Relaxed structures from a DFT study of interstitial Cu at the Σ13 (510)[001] symmetric tilt grain boundary in diamond-cubic Si

They can include metastable forms and reference structures, such as a clean host or a free molecule. Learned potentials proposed many of the starting structures, and made any amorphous part.

A periodic cell (CuSi232, charge +1), relaxed in r2SCAN:
233
Lattice="10.8885 0 0 5.4442 13.8801 0 0 0 31.4618" pbc="T T T"
Si 5.07 6.429 0.211
Si 10.515 6.429 0.211
Si 5.828 10.148 0.277
Si 11.273 10.148 0.277
Si 4.053 8.54 0.51
Si 9.498 8.541 0.51
Si 3.318 4.967 0.935
Si 8.762 4.969 0.933
Si 5.933 2.299 1.005
Si 11.377 2.3 1.004
Si 6.996 6.31 1.728
Si 12.44 6.308 1.73
Si 8.029 12.918 1.983
Si 13.474 12.92 1.985
Si 6.333 11.198 2.302
Si 11.779 11.198 2.302
Si 4.573 3.7 2.406
Si 10.017 3.701 2.405
Si 8.43 8.029 2.602
Si 13.873 8.028 2.602
Si 1.611 1.046 2.737
Si 7.052 1.046 2.74
Si 9.902 12.284 3.311
Si 15.346 12.286 3.313
Si 5.836 5.313 3.478
Si 11.28 5.311 3.481
Si 3.081 2.578 3.841
Si 8.525 2.579 3.838
Si 7.26 9.675 3.826
Si 12.705 9.675 3.827
Si 4.398 6.991 4.287
Si 9.843 6.992 4.288
Si 0.285 0.062 4.4
Si 5.725 0.061 4.403
Si 1.793 4.229 4.973
Si 7.24 4.235 4.968
Si 8.632 11.187 4.971
Si 14.076 11.187 4.974
Si 5.817 8.581 5.358
Si 11.263 8.582 5.359
Si 4.409 1.605 5.527
Si 9.856 1.608 5.519
Si 7.179 12.82 5.933
Si 12.619 12.82 5.935
Si 3.107 5.907 5.952
Si 8.552 5.911 5.954
Si 5.813 3.21 6.544
Si 11.26 3.202 6.552
Si 4.528 10.138 6.562
Si 9.97 10.14 6.56
Si 7.159 7.5 6.997
Si 12.609 7.5 6.996
Si 3.062 0.511 7.09
Si 8.528 0.495 7.081
Si 4.457 4.854 7.558
Si 9.909 4.858 7.553
Si 5.851 11.782 7.594
Si 11.3 11.77 7.601
Si 1.728 2.111 8.149
Si 7.227 2.144 8.105
Si 8.578 9.053 8.108
Si 14.02 9.054 8.108
Si 5.794 6.456 8.618
Si 11.244 6.456 8.616
Si 9.89 13.345 8.698
Si 15.328 13.335 8.709
Si 3.084 3.761 9.143
Si 7.238 10.681 9.137
Si 12.691 10.685 9.146
Si 8.555 3.778 9.157
Si 5.869 1.096 9.689
Si 11.266 1.055 9.748
Si 4.455 8.018 9.775
Si 9.896 8.009 9.774
Si 7.123 5.352 10.186
Si 12.573 5.355 10.187
Si 13.987 12.238 10.337
Si 8.521 12.243 10.362
Si 4.507 2.742 10.729
Si 9.957 2.73 10.739
Si 5.907 9.65 10.747
Si 11.356 9.634 10.735
Si 3.005 6.896 11.312
Si 8.443 6.895 11.312
Cu 4.608 0.061 11.441
Si 12.596 13.837 11.419
Si 7.086 13.852 11.436
Si 5.802 4.381 11.879
Si 11.237 4.39 11.871
Si 9.988 11.129 11.902
Si 4.53 11.158 11.891
Si 8.556 1.658 12.239
Si 3.052 1.696 12.257
Si 7.173 8.548 12.407
Si 12.62 8.547 12.407
Si 4.327 5.914 12.979
Si 9.765 5.915 12.98
Si 5.692 12.797 13.127
Si 11.203 12.738 13.164
Si 7.291 3.263 13.315
Si 1.819 3.304 13.356
Si 9.043 9.626 13.432
Si 14.493 9.637 13.419
Si 5.305 7.917 13.739
Si 10.751 7.914 13.74
Si 4.272 0.637 13.997
Si 9.708 0.645 13.987
Si 3.218 4.677 14.733
Si 8.654 4.659 14.719
Si 6.042 1.986 14.78
Si 11.473 1.981 14.795
Si 6.766 12.283 15.215
Si 12.24 12.297 15.279
Si 2.331 0.515 15.51
Si 7.797 0.539 15.519
Si 8.547 10.683 15.453
Si 14.005 10.675 15.456
Si 5.11 3.74 16.018
Si 10.553 3.748 16.022
Si 5.863 7.463 15.953
Si 11.306 7.466 15.954
Si 6.885 5.353 16.251
Si 12.327 5.359 16.259
Si 7.617 8.923 16.677
Si 13.062 8.921 16.678
Si 5.006 11.592 16.757
Si 10.441 11.587 16.765
Si 3.941 7.583 17.475
Si 9.383 7.585 17.474
Si 2.911 0.975 17.721
Si 8.354 0.98 17.734
Si 4.604 2.695 18.045
Si 10.05 2.698 18.048
Si 6.368 10.191 18.154
Si 11.813 10.188 18.155
Si 7.951 5.865 18.347
Si 2.508 5.866 18.352
Si 9.325 12.851 18.49
Si 14.772 12.851 18.486
Si 1.037 1.608 19.052
Si 6.479 1.61 19.058
Si 5.099 8.583 19.226
Si 10.542 8.581 19.227
Si 3.679 4.218 19.569
Si 9.123 4.221 19.571
Si 7.855 11.316 19.589
Si 13.3 11.317 19.588
Si 6.538 6.904 20.032
Si 11.982 6.905 20.035
Si 16.1 13.834 20.148
Si 10.655 13.834 20.151
Si 2.308 2.706 20.714
Si 7.751 2.708 20.717
Si 9.145 9.666 20.721
Si 14.59 9.666 20.72
Si 5.121 5.313 21.102
Si 10.565 5.314 21.104
Si 6.528 12.289 21.273
Si 11.973 12.289 21.272
Si 3.759 1.075 21.682
Si 9.204 1.075 21.68
Si 7.83 7.988 21.698
Si 13.274 7.989 21.699
Si 6.411 3.755 22.305
Si 11.855 3.753 22.303
Si 5.118 10.697 22.301
Si 10.563 10.696 22.301
Si 3.774 6.394 22.738
Si 9.219 6.395 22.74
Si 7.865 13.392 22.837
Si 13.309 13.392 22.836
Si 5.088 2.118 23.342
Si 10.533 2.117 23.341
Si 6.478 9.045 23.299
Si 11.923 9.046 23.3
Si 2.366 4.835 23.849
Si 7.81 4.836 23.851
Si 9.2 11.787 23.893
Si 14.644 11.787 23.893
Si 5.143 7.44 24.355
Si 10.587 7.441 24.356
Si 1.052 0.558 24.453
Si 6.497 0.558 24.453
Si 3.688 3.198 24.887
Si 9.133 3.197 24.887
Si 7.841 10.136 24.892
Si 13.285 10.137 24.892
Si 6.481 5.878 25.511
Si 11.926 5.877 25.51
Si 5.108 12.844 25.494
Si 10.553 12.844 25.494
Si 3.808 8.544 25.92
Si 9.252 8.544 25.92
Si 2.399 1.639 26.089
Si 7.843 1.639 26.089
Si 5.029 4.245 26.474
Si 10.473 4.245 26.474
Si 6.423 11.166 26.472
Si 11.867 11.166 26.473
Si 7.933 7 27.042
Si 13.378 7 27.041
Si 3.817 0.047 27.159
Si 9.261 0.048 27.159
Si 6.4 2.734 27.62
Si 11.845 2.734 27.62
Si 5.135 9.515 27.605
Si 10.579 9.516 27.605
Si 7.823 12.248 27.965
Si 13.267 12.248 27.966
Si 3.758 5.344 28.134
Si 9.202 5.344 28.134
Si 6.607 7.983 28.706
Si 12.051 7.983 28.705
Si 5.231 1.087 28.842
Si 10.675 1.087 28.842
Si 9.089 10.639 29.041
Si 14.533 10.639 29.04
Si 1.882 4.258 29.143
Si 7.326 4.257 29.143
Si 5.63 5.977 29.461
Si 11.075 5.978 29.461
Si 6.663 13.247 29.716
Si 12.108 13.247 29.716
Si 7.728 9.238 30.44
Si 13.172 9.238 30.439
Si 4.897 11.907 30.514
Si 10.342 11.908 30.514
Si 4.163 1.599 30.935
Si 9.607 1.599 30.935
Si 2.389 3.209 31.168
Si 7.833 3.208 31.169
Si 8.589 13.368 31.232
Si 14.033 13.369 31.233

A periodic cell (CuSi232, charge +1), relaxed in r2SCAN:
233
Lattice="10.8885 0 0 5.4442 13.8801 0 0 0 31.4618" pbc="T T T"
Si 5.052 6.423 0.219
Si 10.496 6.423 0.219
Si 5.808 10.143 0.284
Si 11.252 10.143 0.283
Si 4.034 8.534 0.517
Si 9.477 8.534 0.516
Si 3.3 4.961 0.94
Si 8.744 4.961 0.941
Si 5.913 2.29 1.015
Si 11.358 2.292 1.012
Si 6.977 6.301 1.737
Si 12.422 6.301 1.737
Si 8.011 12.912 1.993
Si 13.455 12.912 1.992
Si 6.315 11.191 2.309
Si 11.759 11.191 2.309
Si 4.553 3.692 2.413
Si 9.997 3.691 2.413
Si 8.41 8.021 2.609
Si 13.855 8.021 2.609
Si 1.589 1.037 2.748
Si 7.033 1.035 2.751
Si 9.883 12.277 3.321
Si 15.327 12.278 3.319
Si 5.819 5.302 3.487
Si 11.263 5.301 3.487
Si 3.063 2.569 3.848
Si 8.507 2.568 3.849
Si 7.242 9.668 3.833
Si 12.686 9.668 3.833
Si 4.38 6.982 4.294
Si 9.825 6.981 4.292
Si 5.709 0.049 4.418
Si 0.264 0.053 4.412
Si 1.773 4.218 4.981
Si 7.218 4.219 4.981
Si 8.613 11.179 4.981
Si 14.057 11.18 4.978
Si 5.799 8.573 5.364
Si 11.243 8.572 5.363
Si 4.389 1.596 5.534
Si 9.832 1.595 5.534
Si 7.16 12.812 5.944
Si 3.089 5.897 5.958
Si 8.535 5.896 5.956
Si 12.604 12.806 5.953
Si 5.8 3.189 6.562
Si 11.244 3.187 6.562
Si 4.511 10.134 6.565
Si 9.954 10.129 6.568
Si 7.148 7.49 6.998
Si 12.589 7.491 6.999
Si 3.055 0.493 7.099
Si 8.498 0.493 7.101
Si 4.439 4.839 7.559
Si 9.883 4.839 7.559
Si 5.832 11.77 7.606
Si 11.275 11.759 7.617
Si 8.555 9.05 8.113
Si 13.997 9.053 8.108
Si 1.715 2.096 8.156
Si 7.161 2.098 8.155
Si 5.779 6.442 8.612
Si 11.22 6.444 8.614
Si 9.868 13.328 8.716
Si 15.308 13.326 8.72
Si 3.076 3.748 9.152
Si 8.522 3.748 9.153
Si 7.235 10.689 9.15
Si 12.676 10.675 9.171
Si 5.813 1.04 9.758
Si 11.256 1.038 9.761
Si 4.452 8.02 9.757
Si 9.878 7.998 9.775
Si 7.108 5.341 10.183
Si 12.552 5.341 10.18
Si 8.525 12.245 10.351
Si 13.963 12.247 10.361
Si 4.488 2.712 10.732
Si 9.935 2.716 10.736
Si 5.896 9.647 10.741
Si 11.323 9.621 10.759
Si 3.001 6.888 11.277
Si 8.426 6.883 11.306
Si 7.1 13.831 11.427
Si 12.545 13.842 11.428
Si 5.783 4.355 11.862
Si 11.222 4.374 11.865
Si 4.523 11.157 11.889
Si 9.973 11.162 11.895
Si 3.096 1.628 12.229
Si 8.538 1.641 12.236
Si 7.165 8.542 12.402
Si 12.638 8.529 12.43
Si 4.32 5.918 12.95
Si 9.739 5.892 12.977
Si 5.686 12.802 13.118
Si 11.136 12.811 13.119
Si 1.81 3.229 13.292
Si 7.264 3.247 13.312
Si 14.499 9.64 13.43
Si 9.017 9.668 13.416
Si 5.297 7.911 13.738
Si 10.691 7.902 13.759
Si 4.245 0.643 13.993
Si 9.689 0.64 13.99
Cu 12.835 6.625 14.241
Si 3.193 4.601 14.695
Si 8.62 4.65 14.714
Si 6.009 1.988 14.789
Si 11.458 1.977 14.787
Si 6.747 12.294 15.215
Si 12.193 12.299 15.215
Si 13.971 10.694 15.45
Si 2.325 0.522 15.515
Si 7.768 0.529 15.516
Si 8.529 10.693 15.457
Si 10.508 3.729 16.005
Si 5.111 3.755 16.037
Si 5.846 7.468 15.952
Si 11.255 7.496 15.997
Si 12.272 5.335 16.285
Si 6.872 5.365 16.257
Si 7.587 8.936 16.676
Si 13.043 8.938 16.683
Si 4.98 11.601 16.753
Si 10.428 11.605 16.752
Si 3.924 7.597 17.469
Si 9.325 7.594 17.513
Si 2.88 0.977 17.728
Si 8.328 0.979 17.728
Si 4.573 2.697 18.05
Si 10.026 2.699 18.05
Si 6.339 10.202 18.154
Si 11.784 10.207 18.157
Si 2.502 5.885 18.352
Si 7.917 5.857 18.364
Si 9.304 12.855 18.488
Si 14.749 12.856 18.487
Si 1.012 1.61 19.059
Si 6.457 1.613 19.056
Si 5.076 8.59 19.23
Si 10.524 8.593 19.235
Si 3.652 4.22 19.573
Si 9.101 4.217 19.578
Si 7.832 11.323 19.589
Si 13.278 11.324 19.592
Si 6.508 6.908 20.041
Si 11.958 6.908 20.035
Si 10.63 13.838 20.152
Si 16.075 13.836 20.153
Si 2.279 2.71 20.72
Si 7.726 2.706 20.721
Si 9.118 9.673 20.726
Si 14.565 9.67 20.724
Si 5.093 5.315 21.109
Si 10.542 5.315 21.107
Si 6.505 12.292 21.276
Si 11.949 12.294 21.276
Si 3.735 1.078 21.685
Si 9.179 1.075 21.686
Si 7.807 7.991 21.702
Si 13.252 7.99 21.701
Si 6.386 3.755 22.308
Si 11.831 3.756 22.31
Si 5.096 10.698 22.305
Si 10.54 10.7 22.305
Si 3.749 6.396 22.746
Si 9.195 6.396 22.743
Si 7.841 13.394 22.84
Si 13.286 13.392 22.842
Si 5.065 2.118 23.347
Si 10.508 2.118 23.347
Si 6.455 9.047 23.304
Si 11.898 9.046 23.302
Si 2.342 4.835 23.857
Si 7.787 4.836 23.854
Si 9.177 11.789 23.899
Si 14.622 11.787 23.898
Si 5.121 7.44 24.361
Si 10.564 7.441 24.36
Si 1.029 0.558 24.458
Si 6.474 0.558 24.459
Si 3.666 3.197 24.893
Si 9.109 3.198 24.893
Si 7.819 10.136 24.897
Si 13.263 10.135 24.896
Si 6.46 5.877 25.516
Si 11.903 5.878 25.517
Si 5.086 12.843 25.5
Si 10.531 12.843 25.5
Si 3.785 8.543 25.926
Si 9.23 8.543 25.925
Si 2.377 1.637 26.095
Si 7.821 1.638 26.095
Si 5.008 4.244 26.48
Si 10.451 4.244 26.481
Si 6.401 11.165 26.478
Si 11.846 11.164 26.477
Si 7.912 6.998 27.047
Si 13.356 6.998 27.048
Si 3.795 0.046 27.166
Si 9.24 0.046 27.165
Si 6.379 2.731 27.627
Si 11.822 2.731 27.626
Si 5.113 9.513 27.611
Si 10.558 9.513 27.611
Si 7.802 12.245 27.972
Si 13.247 12.245 27.971
Si 3.737 5.341 28.14
Si 9.181 5.341 28.141
Si 6.586 7.98 28.711
Si 12.03 7.98 28.712
Si 5.21 1.083 28.85
Si 10.655 1.083 28.849
Si 9.068 10.635 29.047
Si 14.512 10.635 29.047
Si 1.862 4.254 29.15
Si 7.305 4.253 29.152
Si 5.61 5.974 29.467
Si 11.055 5.974 29.467
Si 6.643 13.243 29.723
Si 12.088 13.243 29.722
Si 7.707 9.233 30.446
Si 13.152 9.233 30.446
Si 4.878 11.903 30.52
Si 10.322 11.902 30.52
Si 4.143 1.594 30.943
Si 9.587 1.594 30.943
Si 2.369 3.203 31.175
Si 7.813 3.202 31.177
Si 8.569 13.363 31.241
Si 14.013 13.363 31.24

A periodic cell (CuSi232, charge +1), relaxed in r2SCAN:
233
Lattice="10.8885 0 0 5.4442 13.8801 0 0 0 31.4618" pbc="T T T"
Si 5.037 6.443 0.211
Si 10.482 6.443 0.211
Si 5.795 10.162 0.276
Si 11.239 10.162 0.275
Si 4.02 8.555 0.509
Si 9.464 8.555 0.51
Si 3.286 4.981 0.934
Si 8.73 4.981 0.933
Si 5.9 2.311 1.005
Si 11.345 2.313 1.004
Si 6.963 6.321 1.729
Si 12.406 6.32 1.73
Si 7.997 12.932 1.984
Si 13.441 12.932 1.984
Si 6.302 11.21 2.302
Si 11.746 11.211 2.299
Si 4.539 3.711 2.405
Si 9.984 3.713 2.404
Si 8.396 8.04 2.601
Si 13.84 8.04 2.6
Si 1.576 1.058 2.739
Si 7.019 1.056 2.74
Si 9.871 12.297 3.31
Si 15.313 12.296 3.312
Si 5.805 5.321 3.479
Si 11.248 5.322 3.481
Si 3.049 2.59 3.841
Si 8.493 2.59 3.838
Si 7.228 9.686 3.826
Si 12.671 9.687 3.823
Si 4.365 6.999 4.283
Si 9.809 7.001 4.287
Si 0.25 0.071 4.401
Si 5.693 0.073 4.405
Si 1.76 4.24 4.974
Si 7.204 4.239 4.973
Si 8.604 11.197 4.969
Si 14.04 11.198 4.971
Si 5.782 8.589 5.354
Si 11.23 8.592 5.355
Si 4.376 1.619 5.527
Si 9.822 1.617 5.52
Si 7.153 12.832 5.929
Si 12.588 12.83 5.939
Si 3.079 5.916 5.95
Si 8.519 5.916 5.951
Si 5.788 3.21 6.555
Si 11.231 3.206 6.553
Si 4.492 10.147 6.557
Si 9.943 10.149 6.561
Si 7.125 7.507 6.992
Si 12.577 7.51 6.989
Si 3.038 0.517 7.091
Si 8.481 0.519 7.084
Si 9.867 4.851 7.549
Si 4.426 4.859 7.556
Si 5.835 11.773 7.584
Si 11.243 11.805 7.601
Si 1.704 2.121 8.149
Si 8.537 9.066 8.099
Si 13.983 9.069 8.107
Si 7.149 2.122 8.151
Si 11.221 6.443 8.599
Si 5.762 6.463 8.615
Si 9.842 13.358 8.718
Si 15.34 13.364 8.666
Si 3.069 3.765 9.149
Si 7.224 10.704 9.147
Si 12.648 10.707 9.137
Si 8.509 3.77 9.151
Si 5.792 1.07 9.749
Si 9.843 7.968 9.741
Si 11.249 1.071 9.763
Si 4.419 8.028 9.77
Si 12.541 5.348 10.181
Si 7.091 5.355 10.182
Si 13.976 12.35 10.314
Si 8.497 12.273 10.353
Si 4.478 2.738 10.737
Si 9.925 2.746 10.737
Si 5.888 9.645 10.73
Si 11.239 9.625 10.709
Si 2.988 6.879 11.299
Si 8.414 6.888 11.313
Si 7.086 0.012 11.426
Si 7.087 13.864 11.433
Cu 13.216 10.551 11.646
Si 5.773 4.379 11.87
Si 11.22 4.388 11.876
Si 4.591 11.2 11.901
Si 9.932 11.177 11.891
Si 3.086 1.658 12.238
Si 8.533 1.675 12.242
Si 7.158 8.558 12.395
Si 12.565 8.454 12.455
Si 4.299 5.9 12.976
Si 9.739 5.913 12.981
Si 11.131 12.818 13.11
Si 5.684 12.861 13.151
Si 1.819 3.267 13.315
Si 7.259 3.273 13.319
Si 9.008 9.665 13.426
Si 14.505 9.622 13.468
Si 5.303 7.89 13.72
Si 10.672 7.929 13.768
Si 4.241 0.659 13.99
Si 9.675 0.68 14.003
Si 3.177 4.665 14.721
Si 8.62 4.669 14.723
Si 6.007 2 14.79
Si 11.454 2.007 14.794
Si 6.744 12.317 15.234
Si 12.188 12.31 15.212
Si 2.32 0.547 15.519
Si 7.757 0.543 15.52
Si 8.515 10.708 15.457
Si 13.966 10.708 15.466
Si 5.077 3.758 16.02
Si 10.522 3.763 16.022
Si 5.83 7.482 15.953
Si 11.273 7.48 15.969
Si 6.85 5.37 16.253
Si 12.296 5.37 16.253
Si 7.584 8.943 16.674
Si 13.028 8.944 16.679
Si 10.418 11.614 16.749
Si 4.976 11.618 16.762
Si 3.906 7.604 17.472
Si 9.347 7.604 17.479
Si 2.877 0.997 17.732
Si 8.318 0.994 17.732
Si 4.572 2.715 18.049
Si 10.014 2.714 18.047
Si 6.336 10.21 18.153
Si 11.777 10.214 18.152
Si 2.475 5.884 18.348
Si 7.916 5.883 18.35
Si 9.297 12.87 18.485
Si 14.737 12.871 18.491
Si 1.002 1.628 19.056
Si 6.447 1.629 19.059
Si 5.066 8.601 19.224
Si 10.51 8.605 19.227
Si 3.645 4.238 19.571
Si 9.089 4.237 19.57
Si 7.825 11.336 19.586
Si 13.266 11.336 19.589
Si 6.504 6.923 20.034
Si 11.949 6.925 20.031
Si 10.622 13.852 20.15
Si 16.067 13.853 20.152
Si 2.273 2.727 20.716
Si 7.717 2.727 20.718
Si 9.112 9.686 20.722
Si 14.556 9.684 20.719
Si 5.086 5.333 21.104
Si 10.531 5.333 21.101
Si 6.497 12.308 21.271
Si 11.94 12.308 21.273
Si 3.725 1.094 21.681
Si 9.17 1.094 21.682
Si 7.797 8.008 21.698
Si 13.241 8.007 21.697
Si 6.376 3.774 22.305
Si 11.821 3.774 22.304
Si 5.086 10.715 22.299
Si 10.53 10.716 22.302
Si 3.74 6.413 22.739
Si 9.185 6.413 22.738
Si 7.832 13.411 22.836
Si 13.276 13.411 22.837
Si 5.054 2.136 23.341
Si 10.499 2.136 23.342
Si 6.445 9.064 23.299
Si 11.889 9.064 23.299
Si 2.332 4.854 23.85
Si 7.777 4.854 23.851
Si 9.167 11.806 23.894
Si 14.612 11.805 23.892
Si 5.109 7.459 24.356
Si 10.554 7.459 24.355
Si 1.019 0.576 24.453
Si 6.463 0.576 24.453
Si 3.654 3.216 24.887
Si 9.098 3.216 24.887
Si 7.807 10.154 24.892
Si 13.252 10.154 24.891
Si 6.448 5.896 25.511
Si 11.892 5.896 25.511
Si 5.075 12.862 25.494
Si 10.519 12.862 25.495
Si 3.774 8.562 25.92
Si 9.218 8.562 25.92
Si 2.366 1.657 26.089
Si 7.81 1.657 26.089
Si 4.995 4.263 26.474
Si 10.44 4.263 26.475
Si 6.39 11.184 26.472
Si 11.834 11.184 26.472
Si 7.9 7.017 27.042
Si 13.344 7.017 27.041
Si 3.783 0.065 27.159
Si 9.227 0.065 27.159
Si 6.366 2.751 27.62
Si 11.811 2.751 27.62
Si 5.101 9.533 27.605
Si 10.546 9.533 27.605
Si 7.79 12.265 27.965
Si 13.234 12.265 27.965
Si 3.724 5.361 28.134
Si 9.168 5.361 28.134
Si 6.574 8 28.706
Si 12.018 8 28.705
Si 5.198 1.103 28.842
Si 10.642 1.103 28.842
Si 9.056 10.655 29.04
Si 14.5 10.655 29.04
Si 1.848 4.274 29.143
Si 7.292 4.274 29.144
Si 5.597 5.994 29.46
Si 11.042 5.994 29.46
Si 6.63 13.263 29.716
Si 12.075 13.263 29.716
Si 7.695 9.254 30.439
Si 13.139 9.254 30.439
Si 4.865 11.923 30.514
Si 10.309 11.923 30.513
Si 4.13 1.614 30.935
Si 9.574 1.614 30.935
Si 2.356 3.223 31.168
Si 7.8 3.222 31.168
Si 8.555 13.383 31.233
Si 14 13.384 31.233

A periodic cell (CuSi232, charge +1), relaxed in r2SCAN:
233
Lattice="10.8885 0 0 5.4442 13.8801 0 0 0 31.4618" pbc="T T T"
Si 5.04 6.428 0.212
Si 10.485 6.428 0.211
Si 5.797 10.147 0.277
Si 11.242 10.147 0.277
Si 4.023 8.539 0.51
Si 9.467 8.539 0.51
Si 3.287 4.967 0.934
Si 8.731 4.968 0.932
Si 5.902 2.298 1.005
Si 11.346 2.298 1.005
Si 6.965 6.307 1.73
Si 12.409 6.307 1.729
Si 7.997 12.918 1.984
Si 13.442 12.918 1.984
Si 6.302 11.198 2.302
Si 11.747 11.197 2.301
Si 4.541 3.699 2.406
Si 9.985 3.7 2.404
Si 8.397 8.027 2.602
Si 13.842 8.027 2.602
Si 1.577 1.044 2.74
Si 7.02 1.044 2.739
Si 9.87 12.284 3.311
Si 15.314 12.285 3.312
Si 5.805 5.309 3.481
Si 11.249 5.31 3.479
Si 3.048 2.577 3.84
Si 8.493 2.578 3.838
Si 7.228 9.675 3.825
Si 12.672 9.674 3.826
Si 4.366 6.988 4.286
Si 9.81 6.989 4.286
Si 0.249 0.062 4.403
Si 5.692 0.061 4.402
Si 1.76 4.229 4.973
Si 7.204 4.228 4.974
Si 8.599 11.187 4.971
Si 14.042 11.187 4.971
Si 5.784 8.58 5.355
Si 11.228 8.579 5.357
Si 4.375 1.604 5.525
Si 9.82 1.608 5.522
Si 7.146 12.82 5.934
Si 12.587 12.82 5.933
Si 3.074 5.905 5.952
Si 8.519 5.906 5.952
Si 5.784 3.197 6.553
Si 11.228 3.202 6.553
Si 4.495 10.138 6.557
Si 9.939 10.139 6.559
Si 7.13 7.499 6.992
Si 12.573 7.497 6.995
Si 3.038 0.504 7.091
Si 8.479 0.507 7.082
Si 4.424 4.846 7.552
Si 9.869 4.851 7.556
Si 5.818 11.775 7.593
Si 11.259 11.779 7.595
Si 1.705 2.115 8.145
Si 7.146 2.109 8.147
Si 8.541 9.056 8.105
Si 13.982 9.058 8.102
Si 5.762 6.449 8.606
Si 11.206 6.453 8.616
Si 9.849 13.339 8.708
Si 15.298 13.343 8.69
Si 8.503 3.762 9.147
Si 7.218 10.696 9.141
Si 12.658 10.694 9.14
Si 3.063 3.763 9.151
Si 5.791 1.055 9.748
Si 11.228 1.063 9.736
Si 4.414 8.003 9.76
Si 9.866 8.016 9.77
Si 7.092 5.352 10.179
Si 12.539 5.352 10.186
Si 8.508 12.252 10.349
Si 13.951 12.265 10.323
Si 4.479 2.734 10.733
Si 9.92 2.736 10.729
Si 5.897 9.603 10.718
Si 11.317 9.653 10.732
Si 2.969 6.9 11.308
Si 8.419 6.888 11.302
Si 7.093 13.87 11.384
Si 12.532 13.85 11.411
Si 4.529 11.142 11.825
Si 5.764 4.389 11.868
Si 11.212 4.376 11.87
Si 9.951 11.161 11.887
Si 3.083 1.651 12.23
Si 8.511 1.661 12.216
Si 7.155 8.543 12.405
Si 12.578 8.556 12.396
Si 4.287 5.918 12.977
Si 9.739 5.905 12.972
Si 5.757 12.778 13.09
Si 11.125 12.81 13.107
Si 1.806 3.247 13.31
Si 7.25 3.267 13.305
Si 9.028 9.636 13.411
Si 14.462 9.63 13.409
Si 5.289 7.916 13.738
Si 10.715 7.911 13.727
Cu 14.386 12.234 13.769
Si 4.241 0.649 13.981
Si 9.644 0.681 13.995
Si 3.167 4.656 14.712
Si 8.62 4.653 14.71
Si 5.985 2.011 14.778
Si 11.467 1.963 14.801
Si 6.766 12.284 15.225
Si 12.181 12.317 15.231
Si 8.527 10.668 15.444
Si 2.335 0.513 15.517
Si 7.72 0.565 15.539
Si 13.992 10.671 15.516
Si 11.256 7.443 15.94
Si 10.513 3.729 16.013
Si 5.065 3.759 16.018
Si 5.839 7.465 15.951
Si 12.29 5.342 16.247
Si 6.853 5.352 16.248
Si 7.59 8.92 16.677
Si 13.003 8.897 16.682
Si 5.008 11.595 16.784
Si 10.407 11.577 16.761
Si 3.913 7.582 17.463
Si 9.351 7.579 17.474
Si 2.88 0.977 17.731
Si 8.326 0.981 17.743
Si 4.574 2.699 18.043
Si 10.019 2.698 18.049
Si 6.357 10.183 18.168
Si 11.78 10.194 18.154
Si 2.472 5.863 18.342
Si 7.917 5.861 18.346
Si 9.299 12.853 18.49
Si 14.746 12.853 18.492
Si 1.006 1.61 19.057
Si 6.447 1.612 19.061
Si 5.065 8.581 19.223
Si 10.514 8.578 19.223
Si 3.649 4.221 19.569
Si 9.092 4.221 19.571
Si 7.836 11.316 19.599
Si 13.274 11.316 19.587
Si 6.506 6.903 20.031
Si 11.954 6.902 20.032
Si 10.627 13.833 20.152
Si 16.073 13.836 20.155
Si 2.278 2.709 20.715
Si 7.722 2.709 20.718
Si 9.123 9.664 20.724
Si 14.561 9.665 20.721
Si 5.09 5.313 21.103
Si 10.535 5.313 21.103
Si 6.5 12.289 21.276
Si 11.946 12.288 21.272
Si 3.729 1.076 21.682
Si 9.174 1.076 21.684
Si 7.8 7.988 21.695
Si 13.245 7.987 21.698
Si 6.38 3.755 22.305
Si 11.825 3.755 22.304
Si 5.09 10.695 22.302
Si 10.538 10.695 22.304
Si 3.745 6.394 22.74
Si 9.189 6.395 22.739
Si 7.836 13.393 22.839
Si 13.281 13.391 22.837
Si 5.059 2.117 23.342
Si 10.504 2.118 23.343
Si 6.45 9.045 23.299
Si 11.896 9.043 23.302
Si 2.336 4.835 23.851
Si 7.781 4.835 23.851
Si 9.172 11.787 23.894
Si 14.616 11.786 23.894
Si 5.114 7.44 24.356
Si 10.557 7.44 24.356
Si 1.023 0.558 24.455
Si 6.468 0.557 24.453
Si 3.659 3.197 24.887
Si 9.103 3.197 24.888
Si 7.813 10.136 24.892
Si 13.258 10.135 24.894
Si 6.452 5.877 25.512
Si 11.896 5.877 25.511
Si 5.08 12.843 25.495
Si 10.524 12.843 25.495
Si 3.78 8.543 25.921
Si 9.223 8.543 25.921
Si 2.37 1.638 26.091
Si 7.814 1.638 26.09
Si 5 4.245 26.475
Si 10.444 4.245 26.475
Si 6.394 11.165 26.473
Si 11.839 11.165 26.473
Si 7.904 6.999 27.043
Si 13.349 6.999 27.042
Si 3.788 0.047 27.16
Si 9.232 0.047 27.16
Si 6.371 2.733 27.62
Si 11.815 2.733 27.621
Si 5.106 9.515 27.606
Si 10.55 9.515 27.606
Si 7.794 12.247 27.966
Si 13.238 12.247 27.966
Si 3.729 5.342 28.134
Si 9.173 5.343 28.134
Si 6.578 7.982 28.707
Si 12.022 7.982 28.706
Si 5.202 1.086 28.844
Si 10.646 1.086 28.843
Si 9.059 10.638 29.041
Si 14.504 10.638 29.041
Si 1.852 4.256 29.144
Si 7.296 4.256 29.144
Si 5.601 5.977 29.461
Si 11.045 5.977 29.461
Si 6.634 13.246 29.716
Si 12.078 13.246 29.716
Si 7.697 9.237 30.441
Si 13.142 9.237 30.44
Si 4.868 11.906 30.514
Si 10.312 11.906 30.514
Si 4.132 1.599 30.936
Si 9.577 1.598 30.936
Si 2.358 3.207 31.169
Si 7.802 3.207 31.169
Si 8.559 13.367 31.233
Si 14.003 13.367 31.234
